Relaxed structures: I4/mcm V5Si3(101) on P63mc AlN(10-10)

2 cells of V5Si3(101) on 6 of AlN(10-10), with [010] along [1-210]; the film is strained by −0.4% and −4.9% in the plane and +2.5% along its normal. The learned potential PET-MAD placed the film on the substrate, for up to three pairs of terminations. DFT then relaxed up to 6 Å on each side of the interface, with the rest of the substrate held and the rest of the film rigid, and the same atoms of each slab alone.

The interface (84 Al, 84 N, 36 Si and 60 V atoms), relaxed in r2SCAN+rVV10:
264
Lattice="9.3047 0 0 0 9.9436 0 0 0 44.8" pbc="T T F"
N 3.1 3.088 7.224
N 6.202 3.088 7.224
N 9.303 3.088 7.224
N 3.1 8.06 7.224
N 6.202 8.06 7.224
N 9.303 8.06 7.224
Al 3.099 4.838 7.42
Al 6.2 4.838 7.42
Al 9.302 4.838 7.42
Al 3.099 9.81 7.42
Al 6.2 9.81 7.42
Al 9.302 9.81 7.42
Al 1.55 2.504 7.99
Al 4.652 2.504 7.99
Al 7.753 2.504 7.99
Al 1.55 7.476 7.99
Al 4.652 7.476 7.99
Al 7.753 7.476 7.99
N 1.548 0.605 8.053
N 4.65 0.605 8.053
N 7.751 0.605 8.053
N 1.548 5.576 8.053
N 4.65 5.576 8.053
N 7.751 5.576 8.053
N 1.55 3.065 9.863
N 4.651 3.065 9.863
N 7.753 3.065 9.863
Al 1.55 4.949 9.899
Al 4.651 4.949 9.899
Al 7.753 4.949 9.899
N 1.55 8.037 9.863
N 4.651 8.037 9.863
N 7.753 8.037 9.863
Al 1.55 9.921 9.899
Al 4.651 9.921 9.899
Al 7.753 9.921 9.899
N 3.1 0.586 10.749
N 6.202 0.586 10.749
N 9.303 0.586 10.749
Al 3.1 2.49 10.745
Al 6.202 2.49 10.745
Al 9.304 2.49 10.745
N 3.1 5.558 10.749
N 6.202 5.558 10.749
N 9.303 5.558 10.749
Al 3.1 7.461 10.745
Al 6.202 7.461 10.745
Al 9.304 7.461 10.745
N 0 3.066 12.544
N 3.102 3.066 12.544
N 6.203 3.066 12.544
Al 0 4.963 12.544
Al 3.102 4.963 12.544
Al 6.203 4.963 12.544
N 0 8.038 12.544
N 3.102 8.038 12.544
N 6.203 8.038 12.544
Al 0 9.935 12.544
Al 3.102 9.935 12.544
Al 6.203 9.935 12.544
N 1.551 0.58 13.439
N 4.652 0.58 13.439
N 7.754 0.58 13.439
Al 1.551 2.478 13.439
Al 4.652 2.478 13.439
Al 7.754 2.478 13.439
N 1.551 5.552 13.439
N 4.652 5.552 13.439
N 7.754 5.552 13.439
Al 1.551 7.449 13.439
Al 4.652 7.449 13.439
Al 7.754 7.449 13.439
N 1.551 3.066 15.23
N 4.652 3.066 15.23
N 7.754 3.066 15.23
Al 1.551 4.963 15.23
Al 4.652 4.963 15.23
Al 7.754 4.963 15.23
N 1.551 8.038 15.23
N 4.652 8.038 15.23
N 7.754 8.038 15.23
Al 1.551 9.935 15.23
Al 4.652 9.935 15.23
Al 7.754 9.935 15.23
N 0 0.58 16.125
N 3.102 0.58 16.125
N 6.203 0.58 16.125
Al 0 2.478 16.125
Al 3.102 2.478 16.125
Al 6.203 2.478 16.125
N 0 5.552 16.125
N 3.102 5.552 16.125
N 6.203 5.552 16.125
Al 0 7.449 16.125
Al 3.102 7.449 16.125
Al 6.203 7.449 16.125
N 0 3.066 17.916
N 3.102 3.066 17.916
N 6.203 3.066 17.916
Al 0 4.963 17.916
Al 3.102 4.963 17.916
Al 6.203 4.963 17.916
N 0 8.038 17.916
N 3.102 8.038 17.916
N 6.203 8.038 17.916
Al 0 9.935 17.916
Al 3.102 9.935 17.916
Al 6.203 9.935 17.916
N 1.551 0.58 18.811
N 4.652 0.58 18.811
N 7.754 0.58 18.811
Al 1.551 2.478 18.811
Al 4.652 2.478 18.811
Al 7.754 2.478 18.811
N 1.551 5.552 18.811
N 4.652 5.552 18.811
N 7.754 5.552 18.811
Al 1.551 7.449 18.811
Al 4.652 7.449 18.811
Al 7.754 7.449 18.811
N 1.545 3.067 20.614
N 4.637 3.071 20.605
N 7.753 3.069 20.611
Al 1.537 4.962 20.619
Al 4.638 4.965 20.597
Al 7.759 4.965 20.599
N 1.552 8.036 20.596
N 4.658 8.037 20.596
N 7.769 8.043 20.604
Al 1.562 9.939 20.611
Al 4.657 9.935 20.596
Al 7.768 9.939 20.593
N 0.005 0.584 21.492
N 3.125 0.595 21.495
N 6.212 0.574 21.48
Al 0.001 2.48 21.52
Al 3.09 2.481 21.524
Al 6.189 2.469 21.477
N 3.092 5.537 21.519
N 6.203 5.584 21.461
N 9.286 5.55 21.538
Al 0.013 7.449 21.511
Al 3.101 7.44 21.478
Al 6.213 7.475 21.489
N 6.149 3.133 23.239
Al 6.17 5.011 23.21
N 3.128 8.066 23.22
N 0.008 3.111 23.326
Al 3.087 4.941 23.322
N 0.019 8.023 23.3
N 6.235 8.042 23.307
Al 3.167 9.93 23.281
Al 6.276 9.939 23.275
Al 9.265 9.922 23.285
N 3.064 3.05 23.361
Al 9.268 4.988 23.357
N 1.57 0.556 24.057
N 7.764 0.683 24.114
N 4.74 0.602 24.159
Al 4.675 2.498 24.235
Al 7.684 2.53 24.151
N 1.552 5.618 24.197
N 4.649 5.574 24.169
Al 7.771 7.442 24.204
Al 4.649 7.465 24.166
Al 1.503 2.436 24.285
N 7.662 5.508 24.334
Al 1.629 7.542 24.299
V 5.96 4.871 25.791
V 1.42 9.937 25.854
Si 5.319 0.452 25.968
Si 1.029 5.446 25.975
V 3.553 6.045 26.099
V 7.848 1.015 26.25
V 8.473 3.881 26.344
Si 8.667 8.683 26.314
Si 3.864 3.72 26.387
V 3.602 8.635 26.4
V 7.983 6.338 26.57
V 3.177 1.39 26.814
Si 0.744 1.996 26.915
Si 5.585 6.984 26.885
V 5.939 2.565 27.092
V 1.351 7.508 27.214
V 1.844 3.99 27.738
V 6.548 8.987 27.69
Si 6.945 4.585 28.143
Si 2.298 9.505 28.283
V 4.573 5.15 28.407
V 9.212 0.141 28.492
V 8.554 2.845 28.536
V 3.943 7.755 28.512
Si 8.538 7.79 28.521
Si 3.901 2.858 28.588
V 4.534 0.505 28.701
V 9.207 5.469 28.691
Si 6.971 0.999 28.979
Si 2.328 5.927 29.073
V 1.821 1.695 29.322
V 6.503 6.648 29.34
V 5.982 2.958 29.931
V 1.314 7.906 29.966
Si 0.805 3.651 30.284
Si 5.475 8.627 30.263
V 3.211 4.132 30.63
V 7.866 9.113 30.582
Si 3.912 1.835 30.708
V 8.51 1.836 30.699
V 3.883 6.819 30.718
Si 8.56 6.812 30.701
V 7.867 4.5 30.81
V 3.219 9.46 30.823
Si 0.796 0.026 31.098
Si 5.451 4.996 31.098
V 5.971 0.713 31.495
V 1.318 5.685 31.495
V 1.818 1.971 32.074
V 6.47 6.943 32.074
Si 6.999 2.664 32.452
Si 2.347 7.636 32.452
V 4.59 3.169 32.723
V 9.242 8.141 32.723
Si 3.885 0.859 32.838
Si 8.538 5.831 32.838
V 8.575 0.85 32.855
V 9.242 3.533 32.942
V 3.922 5.822 32.855
V 4.589 8.505 32.942
Si 2.336 4.007 33.272
Si 6.989 8.978 33.272
V 6.464 4.734 33.577
V 1.812 9.705 33.577
V 5.964 0.995 34.224
V 1.312 5.967 34.224
Si 0.797 1.738 34.559
Si 5.449 6.71 34.559
V 3.216 2.181 34.825
V 7.868 7.152 34.825
Si 8.561 4.821 34.971
V 3.842 4.875 35.039
Si 3.908 9.792 34.971
V 8.495 9.846 35.039
V 7.839 2.564 35.096
V 3.187 7.535 35.096
Si 5.447 3.101 35.276
Si 0.794 8.073 35.276
V 1.289 3.766 35.838
V 5.942 8.738 35.838
V 1.853 0.048 36.32
V 6.505 5.02 36.32
Si 6.996 0.769 36.813
V 4.609 1.296 36.782
Si 2.343 5.741 36.813
V 9.261 6.268 36.782
V 9.276 1.616 37.058
V 4.624 6.588 37.058
V 4.06 3.885 37.153
V 8.712 8.857 37.153
Si 8.563 3.926 37.287
Si 3.91 8.898 37.287
Si 2.4 2.162 37.399
Si 7.052 7.134 37.399
V 6.363 2.97 37.649
V 1.71 7.941 37.649

The strained slab of I4/mcm V5Si3(101) alone (36 Si and 60 V atoms), relaxed in r2SCAN+rVV10:
96
Lattice="9.3047 0 0 0 9.9436 0 0 0 25.6" pbc="T T F"
V 6.075 4.758 6.907
V 1.423 9.73 6.907
Si 5.471 0.54 7.186
Si 0.819 5.512 7.186
Si 3.87 3.776 7.255
Si 8.523 8.748 7.255
V 8.392 3.843 7.417
V 3.74 8.814 7.417
V 7.9 1.131 7.503
V 3.248 6.103 7.503
V 3.253 1.407 7.739
Si 0.846 1.977 7.75
V 7.905 6.379 7.739
Si 5.498 6.949 7.75
V 5.945 2.688 8.219
V 1.292 7.659 8.219
V 1.866 3.907 8.763
V 6.519 8.879 8.763
Si 6.996 4.581 9.286
Si 2.344 9.553 9.286
V 9.237 0.155 9.433
V 4.584 5.127 9.432
V 8.614 2.81 9.53
V 3.962 7.781 9.53
Si 3.906 2.866 9.572
Si 8.558 7.838 9.572
V 4.574 0.533 9.718
V 9.226 5.505 9.719
Si 6.998 0.991 10.005
Si 2.346 5.962 10.005
V 1.852 1.718 10.347
V 6.504 6.69 10.347
V 5.99 2.958 10.983
V 1.338 7.93 10.983
Si 0.816 3.673 11.293
Si 5.468 8.645 11.293
V 3.214 4.153 11.63
V 7.866 9.125 11.63
Si 3.919 1.86 11.722
V 8.525 1.864 11.727
V 3.872 6.836 11.727
Si 8.571 6.832 11.722
V 7.876 4.516 11.849
V 3.224 9.488 11.849
Si 0.802 0.047 12.118
Si 5.455 5.018 12.118
V 5.981 0.734 12.516
V 1.328 5.706 12.516
V 1.828 1.992 13.095
V 6.48 6.964 13.095
Si 7.009 2.685 13.473
Si 2.357 7.657 13.473
V 4.6 3.19 13.744
V 9.252 8.162 13.744
Si 3.896 0.88 13.859
V 8.585 0.872 13.875
V 3.932 5.843 13.875
Si 8.548 5.852 13.859
V 9.252 3.554 13.963
V 4.599 8.526 13.963
Si 2.346 4.028 14.293
Si 6.999 9 14.293
V 6.474 4.755 14.598
V 1.822 9.727 14.598
V 5.974 1.017 15.245
V 1.322 5.989 15.245
Si 0.807 1.759 15.58
Si 5.459 6.731 15.58
V 3.226 2.202 15.846
V 7.878 7.174 15.846
Si 8.571 4.842 15.992
Si 3.918 9.814 15.992
V 7.849 2.585 16.117
V 3.853 4.896 16.06
V 3.196 7.557 16.117
V 8.505 9.868 16.06
Si 5.457 3.123 16.297
Si 0.804 8.095 16.297
V 1.299 3.788 16.859
V 5.952 8.76 16.859
V 1.863 0.069 17.34
V 6.515 5.041 17.34
Si 7.006 0.791 17.834
V 4.619 1.318 17.802
Si 2.353 5.763 17.834
V 9.271 6.29 17.802
V 9.286 1.638 18.079
V 4.634 6.609 18.079
V 4.07 3.907 18.174
V 8.722 8.878 18.174
Si 8.573 3.948 18.308
Si 3.92 8.92 18.308
Si 2.41 2.183 18.42
Si 7.062 7.155 18.42
V 6.373 2.991 18.67
V 1.72 7.963 18.67

The interface (84 Al, 84 N, 36 Si and 60 V atoms), relaxed in r2SCAN+rVV10:
264
Lattice="9.3047 0 0 0 9.9436 0 0 0 44.8" pbc="T T F"
N 3.1 3.088 7.181
N 6.202 3.088 7.181
N 9.303 3.088 7.181
N 3.1 8.06 7.181
N 6.202 8.06 7.181
N 9.303 8.06 7.181
Al 3.099 4.838 7.377
Al 6.2 4.838 7.377
Al 9.302 4.838 7.377
Al 3.099 9.81 7.377
Al 6.2 9.81 7.377
Al 9.302 9.81 7.377
Al 1.55 2.504 7.947
Al 4.652 2.504 7.947
Al 7.753 2.504 7.947
Al 1.55 7.476 7.947
Al 4.652 7.476 7.947
Al 7.753 7.476 7.947
N 1.548 0.605 8.011
N 4.65 0.605 8.011
N 7.751 0.605 8.011
N 1.548 5.576 8.011
N 4.65 5.576 8.011
N 7.751 5.576 8.011
N 1.55 3.065 9.821
N 4.651 3.065 9.821
N 7.753 3.065 9.821
N 1.55 8.037 9.821
N 4.651 8.037 9.821
N 7.753 8.037 9.821
Al 1.55 4.949 9.857
Al 4.651 4.949 9.857
Al 7.753 4.949 9.857
Al 1.55 9.921 9.857
Al 4.651 9.921 9.857
Al 7.753 9.921 9.857
N 3.1 0.586 10.707
N 6.202 0.586 10.707
N 9.303 0.586 10.707
Al 3.1 2.49 10.703
Al 6.202 2.49 10.703
Al 9.304 2.49 10.703
N 3.1 5.558 10.707
N 6.202 5.558 10.707
N 9.303 5.558 10.707
Al 3.1 7.461 10.703
Al 6.202 7.461 10.703
Al 9.304 7.461 10.703
N 0 3.066 12.501
N 3.102 3.066 12.501
N 6.203 3.066 12.501
Al 0 4.963 12.501
Al 3.102 4.963 12.501
Al 6.203 4.963 12.501
N 0 8.038 12.501
N 3.102 8.038 12.501
N 6.203 8.038 12.501
Al 0 9.935 12.501
Al 3.102 9.935 12.501
Al 6.203 9.935 12.501
N 1.551 0.58 13.397
N 4.652 0.58 13.397
N 7.754 0.58 13.397
Al 1.551 2.478 13.397
Al 4.652 2.478 13.397
Al 7.754 2.478 13.397
N 1.551 5.552 13.397
N 4.652 5.552 13.397
N 7.754 5.552 13.397
Al 1.551 7.449 13.397
Al 4.652 7.449 13.397
Al 7.754 7.449 13.397
N 1.551 3.066 15.188
N 4.652 3.066 15.188
N 7.754 3.066 15.188
Al 1.551 4.963 15.188
Al 4.652 4.963 15.188
Al 7.754 4.963 15.188
N 1.551 8.038 15.188
N 4.652 8.038 15.188
N 7.754 8.038 15.188
Al 1.551 9.935 15.188
Al 4.652 9.935 15.188
Al 7.754 9.935 15.188
N 0 0.58 16.083
N 3.102 0.58 16.083
N 6.203 0.58 16.083
Al 0 2.478 16.083
Al 3.102 2.478 16.083
Al 6.203 2.478 16.083
N 0 5.552 16.083
N 3.102 5.552 16.083
N 6.203 5.552 16.083
Al 0 7.449 16.083
Al 3.102 7.449 16.083
Al 6.203 7.449 16.083
N 0 3.066 17.873
N 3.102 3.066 17.873
N 6.203 3.066 17.873
Al 0 4.963 17.873
Al 3.102 4.963 17.873
Al 6.203 4.963 17.873
N 0 8.038 17.873
N 3.102 8.038 17.873
N 6.203 8.038 17.873
Al 0 9.935 17.873
Al 3.102 9.935 17.873
Al 6.203 9.935 17.873
N 1.551 0.58 18.769
N 4.652 0.58 18.769
N 7.754 0.58 18.769
Al 1.551 2.478 18.769
Al 4.652 2.478 18.769
Al 7.754 2.478 18.769
N 1.551 5.552 18.769
N 4.652 5.552 18.769
N 7.754 5.552 18.769
Al 1.551 7.449 18.769
Al 4.652 7.449 18.769
Al 7.754 7.449 18.769
N 1.558 3.07 20.543
Al 1.528 4.962 20.539
Al 1.564 9.929 20.544
Al 4.669 9.926 20.548
N 4.652 3.076 20.565
N 7.746 3.056 20.572
Al 4.653 4.973 20.558
Al 7.753 4.962 20.577
N 1.556 8.038 20.565
N 4.659 8.029 20.58
N 7.755 8.042 20.568
Al 7.753 9.942 20.582
N 0.032 0.571 21.441
N 3.126 0.595 21.407
Al 0.019 2.468 21.43
N 3.067 5.555 21.407
N 6.179 0.57 21.489
Al 3.1 2.481 21.454
Al 6.185 2.474 21.485
N 0.006 5.561 21.475
N 6.204 5.557 21.459
Al 0.001 7.451 21.463
Al 3.098 7.45 21.478
Al 6.219 7.45 21.49
Al 3.036 4.924 23.148
Al 3.14 0.044 23.171
N 0.073 3.114 23.178
Al 0.094 9.918 23.238
N 3.07 3.041 23.267
N 6.154 3.092 23.283
Al 0.064 4.987 23.284
Al 6.125 4.98 23.258
N 0 8.033 23.265
N 6.26 8.038 23.308
N 3.093 8.11 23.271
Al 6.185 9.933 23.312
N 7.799 0.737 23.889
N 4.533 5.64 23.943
N 1.653 0.555 24.116
Al 7.811 2.635 24.064
N 7.74 5.499 24.128
Al 1.512 2.425 24.207
N 1.608 5.63 24.227
Al 1.537 7.511 24.225
Al 4.669 7.517 24.183
N 4.609 0.547 24.292
Al 4.609 2.504 24.289
Al 7.807 7.423 24.277
V 3.493 5.606 25.635
V 7.978 0.624 25.699
V 3.058 9.614 25.811
V 7.789 4.82 25.928
V 5.287 0.637 26.323
V 0.777 5.532 26.305
Si 0.883 0.523 26.506
Si 2.268 3.68 26.471
Si 6.827 8.687 26.491
Si 5.566 5.44 26.715
V 9.24 8.266 26.73
V 0.028 2.795 26.789
V 4.585 3.276 26.9
V 4.684 7.704 26.929
Si 6.927 2.487 27.031
Si 2.285 7.469 27.005
V 2.855 1.611 27.501
V 7.539 6.632 27.539
V 3.375 5.461 28.14
V 8.01 0.474 28.167
Si 3.962 9.653 28.32
Si 8.647 4.7 28.39
V 1.503 9.185 28.73
Si 0.784 1.516 28.798
V 5.489 1.532 28.81
V 6.197 4.218 28.827
V 0.869 6.522 28.775
Si 5.457 6.482 28.883
V 1.539 3.819 28.951
V 6.15 8.806 29.002
Si 8.57 8.327 29.289
Si 3.923 3.37 29.351
V 8.062 2.677 29.628
V 3.401 7.682 29.635
V 2.905 1.324 30.16
V 7.566 6.343 30.223
Si 7.035 0.696 30.573
Si 2.384 5.668 30.553
V 0.139 0.201 30.877
V 4.794 5.187 30.927
Si 0.863 2.487 30.973
V 5.459 2.485 30.996
V 0.797 7.465 30.977
Si 5.504 7.474 31.003
V 0.156 4.797 31.094
V 4.803 9.77 31.116
Si 7.032 4.317 31.403
Si 2.38 9.289 31.403
V 2.905 3.624 31.782
V 7.557 8.596 31.782
V 8.057 2.366 32.361
V 3.404 7.338 32.361
Si 3.923 1.657 32.719
Si 8.575 6.628 32.719
V 1.519 1.165 33.021
V 6.171 6.136 33.021
Si 0.817 3.467 33.132
V 5.496 3.484 33.13
Si 5.469 8.439 33.132
V 0.844 8.455 33.13
V 6.172 0.792 33.223
V 1.519 5.764 33.223
Si 8.57 0.334 33.578
Si 3.917 5.305 33.578
V 8.052 4.576 33.867
V 3.4 9.548 33.867
V 2.895 3.323 34.518
V 7.548 8.294 34.518
Si 7.044 2.584 34.814
Si 2.392 7.556 34.814
V 0.161 2.158 35.152
V 4.813 7.13 35.152
V 4.789 1.782 35.291
V 5.441 4.441 35.316
Si 0.839 4.484 35.263
V 0.136 6.754 35.291
V 0.789 9.413 35.316
Si 5.491 9.456 35.263
Si 2.396 1.248 35.641
Si 7.048 6.219 35.641
V 7.55 0.566 36.133
V 2.897 5.538 36.133
V 8.028 4.196 36.576
V 3.376 9.167 36.576
Si 3.923 3.477 37.021
Si 8.575 8.449 37.021
V 1.504 3.1 37.111
V 6.156 8.072 37.111
V 6.3 2.732 37.322
V 1.647 7.704 37.322
V 0.939 0.355 37.427
V 5.591 5.327 37.427
Si 5.361 0.479 37.455
Si 0.709 5.451 37.455
Si 8.678 2.141 37.715
Si 4.025 7.112 37.715

The strained slab of I4/mcm V5Si3(101) alone (36 Si and 60 V atoms), relaxed in r2SCAN+rVV10:
96
Lattice="9.3047 0 0 0 9.9436 0 0 0 25.6" pbc="T T F"
V 7.995 0.811 6.776
V 3.343 5.783 6.776
V 7.835 4.577 7.167
V 3.183 9.548 7.167
Si 2.337 3.675 7.356
Si 6.989 8.646 7.356
Si 0.918 0.514 7.547
Si 5.571 5.486 7.547
V 5.434 0.522 7.774
V 4.701 3.203 7.82
V 0.782 5.494 7.774
V 0.048 8.174 7.82
V 0.13 2.824 8.049
V 4.782 7.795 8.049
Si 7.02 2.482 8.23
Si 2.368 7.454 8.23
V 2.909 1.62 8.573
V 7.561 6.591 8.573
V 8.093 0.428 9.114
V 3.441 5.4 9.114
Si 8.603 4.678 9.584
Si 3.951 9.649 9.584
V 6.168 4.198 9.821
V 1.516 9.17 9.821
Si 0.831 1.483 9.923
V 5.528 1.508 9.926
V 0.876 6.48 9.926
Si 5.484 6.455 9.923
V 1.527 3.796 10.074
V 6.179 8.768 10.074
Si 3.931 3.337 10.361
Si 8.583 8.309 10.361
V 8.073 2.64 10.739
V 3.421 7.612 10.739
V 2.933 1.347 11.315
V 7.585 6.319 11.315
Si 7.063 0.661 11.662
Si 2.411 5.633 11.662
V 0.162 0.176 11.986
V 4.814 5.148 11.986
Si 0.87 2.468 12.084
V 5.464 2.477 12.082
V 0.812 7.449 12.082
Si 5.523 7.44 12.084
V 0.171 4.779 12.206
V 4.823 9.75 12.206
Si 7.049 4.292 12.496
Si 2.397 9.264 12.496
V 2.922 3.6 12.876
V 7.574 8.572 12.876
V 8.074 2.342 13.455
V 3.421 7.313 13.455
Si 3.94 1.632 13.813
Si 8.592 6.604 13.813
V 1.536 1.14 14.114
V 6.188 6.112 14.114
Si 0.834 3.443 14.226
V 5.513 3.459 14.224
V 0.861 8.431 14.224
Si 5.486 8.415 14.226
V 6.189 0.768 14.316
V 1.536 5.739 14.316
Si 8.587 0.309 14.672
Si 3.934 5.281 14.672
V 8.069 4.551 14.961
V 3.417 9.523 14.961
V 2.912 3.298 15.611
V 7.564 8.27 15.611
Si 7.061 2.56 15.908
Si 2.409 7.532 15.908
V 0.177 2.133 16.245
V 4.83 7.105 16.245
V 4.806 1.758 16.384
V 5.458 4.417 16.41
Si 0.856 4.459 16.356
V 0.153 6.729 16.384
V 0.806 9.389 16.41
Si 5.508 9.431 16.356
Si 2.413 1.223 16.735
Si 7.065 6.195 16.735
V 7.567 0.541 17.227
V 2.914 5.513 17.227
V 8.046 4.171 17.669
V 3.393 9.143 17.669
Si 3.94 3.452 18.115
Si 8.592 8.424 18.115
V 1.521 3.075 18.204
V 6.173 8.047 18.204
V 6.317 2.708 18.415
V 1.665 7.679 18.415
V 0.956 0.33 18.521
Si 5.378 0.455 18.549
V 5.608 5.302 18.521
Si 0.726 5.426 18.549
Si 8.695 2.116 18.808
Si 4.042 7.088 18.808

The interface (84 Al, 84 N, 36 Si and 60 V atoms), relaxed in r2SCAN+rVV10:
264
Lattice="9.3047 0 0 0 9.9436 0 0 0 44.8" pbc="T T F"
N 3.1 3.088 7.05
N 6.202 3.088 7.05
N 9.303 3.088 7.05
N 3.1 8.06 7.05
N 6.202 8.06 7.05
N 9.303 8.06 7.05
Al 3.099 4.838 7.246
Al 6.2 4.838 7.246
Al 9.302 4.838 7.246
Al 3.099 9.81 7.246
Al 6.2 9.81 7.246
Al 9.302 9.81 7.246
Al 1.55 2.504 7.816
Al 4.652 2.504 7.816
Al 7.753 2.504 7.816
Al 1.55 7.476 7.816
Al 4.652 7.476 7.816
Al 7.753 7.476 7.816
N 1.548 0.605 7.879
N 4.65 0.605 7.879
N 7.751 0.605 7.879
N 1.548 5.576 7.879
N 4.65 5.576 7.879
N 7.751 5.576 7.879
N 1.55 3.065 9.689
N 4.651 3.065 9.689
N 7.753 3.065 9.689
Al 1.55 4.949 9.725
Al 4.651 4.949 9.725
Al 7.753 4.949 9.725
N 1.55 8.037 9.689
N 4.651 8.037 9.689
N 7.753 8.037 9.689
Al 1.55 9.921 9.725
Al 4.651 9.921 9.725
Al 7.753 9.921 9.725
N 3.1 0.586 10.575
N 6.202 0.586 10.575
N 9.303 0.586 10.575
Al 3.1 2.49 10.571
Al 6.202 2.49 10.571
Al 9.304 2.49 10.571
N 3.1 5.558 10.575
N 6.202 5.558 10.575
N 9.303 5.558 10.575
Al 3.1 7.461 10.571
Al 6.202 7.461 10.571
Al 9.304 7.461 10.571
N 0 3.066 12.37
N 3.102 3.066 12.37
N 6.203 3.066 12.37
Al 0 4.963 12.37
Al 3.102 4.963 12.37
Al 6.203 4.963 12.37
N 0 8.038 12.37
N 3.102 8.038 12.37
N 6.203 8.038 12.37
Al 0 9.935 12.37
Al 3.102 9.935 12.37
Al 6.203 9.935 12.37
N 1.551 0.58 13.265
N 4.652 0.58 13.265
N 7.754 0.58 13.265
Al 1.551 2.478 13.265
Al 4.652 2.478 13.265
Al 7.754 2.478 13.265
N 1.551 5.552 13.265
N 4.652 5.552 13.265
N 7.754 5.552 13.265
Al 1.551 7.449 13.265
Al 4.652 7.449 13.265
Al 7.754 7.449 13.265
N 1.551 3.066 15.056
N 4.652 3.066 15.056
N 7.754 3.066 15.056
Al 1.551 4.963 15.056
Al 4.652 4.963 15.056
Al 7.754 4.963 15.056
N 1.551 8.038 15.056
N 4.652 8.038 15.056
N 7.754 8.038 15.056
Al 1.551 9.935 15.056
Al 4.652 9.935 15.056
Al 7.754 9.935 15.056
N 0 0.58 15.951
N 3.102 0.58 15.951
N 6.203 0.58 15.951
Al 0 2.478 15.951
Al 3.102 2.478 15.951
Al 6.203 2.478 15.951
N 0 5.552 15.951
N 3.102 5.552 15.951
N 6.203 5.552 15.951
Al 0 7.449 15.951
Al 3.102 7.449 15.951
Al 6.203 7.449 15.951
N 0 3.066 17.742
N 3.102 3.066 17.742
N 6.203 3.066 17.742
Al 0 4.963 17.742
Al 3.102 4.963 17.742
Al 6.203 4.963 17.742
N 0 8.038 17.742
N 3.102 8.038 17.742
N 6.203 8.038 17.742
Al 0 9.935 17.742
Al 3.102 9.935 17.742
Al 6.203 9.935 17.742
N 1.551 0.58 18.637
N 4.652 0.58 18.637
N 7.754 0.58 18.637
Al 1.551 2.478 18.637
Al 4.652 2.478 18.637
Al 7.754 2.478 18.637
N 1.551 5.552 18.637
N 4.652 5.552 18.637
N 7.754 5.552 18.637
Al 1.551 7.449 18.637
Al 4.652 7.449 18.637
Al 7.754 7.449 18.637
Al 1.545 0 20.435
Al 4.635 0.001 20.444
N 1.553 3.065 20.426
N 4.661 3.067 20.439
N 7.749 3.073 20.416
Al 1.556 4.964 20.42
Al 4.68 4.969 20.429
Al 7.757 4.97 20.435
N 1.534 8.047 20.424
N 4.656 8.046 20.439
N 7.732 8.042 20.436
Al 7.728 9.937 20.424
N 6.184 0.589 21.347
N 9.278 0.587 21.294
Al 3.099 2.463 21.311
Al 6.222 2.494 21.338
Al 9.293 2.485 21.31
N 0.011 5.558 21.3
N 3.121 5.568 21.277
Al 9.286 7.438 21.31
Al 3.088 7.469 21.302
N 3.089 0.58 21.364
N 6.219 5.557 21.363
Al 6.198 7.447 21.355
Al 3.165 4.944 23.033
Al 6.136 0.013 23.139
N 3.103 3.064 23.106
N 6.256 3.088 23.134
N 9.285 3.111 23.069
Al 0.003 4.98 23.108
N 9.264 8.034 23.107
N 3.062 8.1 23.083
Al 9.266 9.906 23.051
Al 3.042 0.044 23.224
Al 6.28 4.989 23.207
N 6.173 8.067 23.197
N 1.63 5.581 23.846
Al 4.666 2.52 23.947
N 1.418 0.623 23.967
N 7.744 0.589 23.979
Al 1.518 2.497 23.981
N 4.65 5.553 23.964
N 7.846 5.592 24.037
Al 4.551 7.404 23.963
Al 1.553 7.452 23.96
N 4.625 0.633 24.105
Al 7.808 2.538 24.14
Al 7.744 7.418 24.075
Si 1.92 5.114 25.585
Si 7.177 0.261 25.689
V 0.323 0.853 25.748
V 4.513 5.706 25.995
Si 5.545 3.462 26.137
Si 0.73 8.42 26.136
V 5.398 8.602 26.135
V 4.817 1.061 26.218
V 0.474 3.285 26.273
V 9.103 5.959 26.489
Si 6.73 6.58 26.632
Si 2.39 1.506 26.698
V 2.668 7.041 26.933
V 7.423 2.174 27.058
V 3.232 3.706 27.317
V 7.906 8.582 27.367
Si 3.667 9.236 27.742
Si 8.366 4.158 28.093
V 5.968 4.793 28.203
V 1.287 9.754 28.221
V 0.709 2.395 28.299
Si 5.23 2.48 28.253
Si 0.61 7.45 28.272
V 5.268 7.495 28.29
V 5.932 0.166 28.427
V 1.279 5.134 28.416
Si 3.721 5.584 28.732
Si 8.35 0.564 28.824
V 7.848 6.325 28.993
V 3.23 1.279 29.101
V 7.352 2.556 29.725
V 2.714 7.572 29.656
Si 2.239 3.311 29.985
Si 6.86 8.281 29.995
V 4.626 3.786 30.325
V 9.271 8.736 30.345
V 0.632 1.484 30.449
Si 5.295 1.481 30.442
Si 0.645 6.445 30.429
V 5.266 6.461 30.424
V 4.605 9.116 30.528
V 9.276 4.126 30.553
Si 6.859 4.64 30.83
Si 2.196 9.596 30.861
V 7.361 0.364 31.22
V 2.709 5.336 31.22
V 3.208 1.623 31.799
V 7.861 6.594 31.799
Si 8.39 2.316 32.178
Si 3.738 7.287 32.178
V 5.982 2.801 32.464
V 1.329 7.773 32.464
V 0.663 0.492 32.583
Si 5.263 0.495 32.586
Si 0.611 5.467 32.586
V 5.316 5.464 32.583
V 1.324 3.18 32.682
V 5.976 8.151 32.682
Si 3.727 3.653 32.999
Si 8.379 8.625 32.999
V 7.857 4.354 33.333
V 3.204 9.326 33.333
V 7.363 0.66 33.926
V 2.71 5.632 33.926
Si 2.2 1.373 34.28
Si 6.852 6.345 34.28
V 4.606 1.823 34.581
V 9.258 6.795 34.581
Si 0.656 4.48 34.727
V 5.269 4.5 34.729
V 0.617 9.472 34.729
Si 5.309 9.451 34.727
V 9.251 2.226 34.797
V 4.599 7.198 34.797
Si 6.839 2.708 35.087
Si 2.187 7.679 35.087
V 2.687 3.398 35.576
V 7.339 8.37 35.576
V 7.873 4.676 36.046
V 3.22 9.648 36.046
Si 8.431 0.484 36.379
Si 3.779 5.456 36.379
V 6.021 0.865 36.588
V 1.369 5.837 36.588
V 1.418 1.266 36.819
V 6.071 6.238 36.819
V 5.349 3.542 36.888
V 0.697 8.514 36.888
Si 0.531 3.551 37.09
Si 5.183 8.523 37.09
Si 3.81 1.723 37.342
Si 8.462 6.695 37.342
V 7.64 2.536 37.471
V 2.988 7.508 37.471
V 2.775 3.853 37.884
V 7.427 8.825 37.884
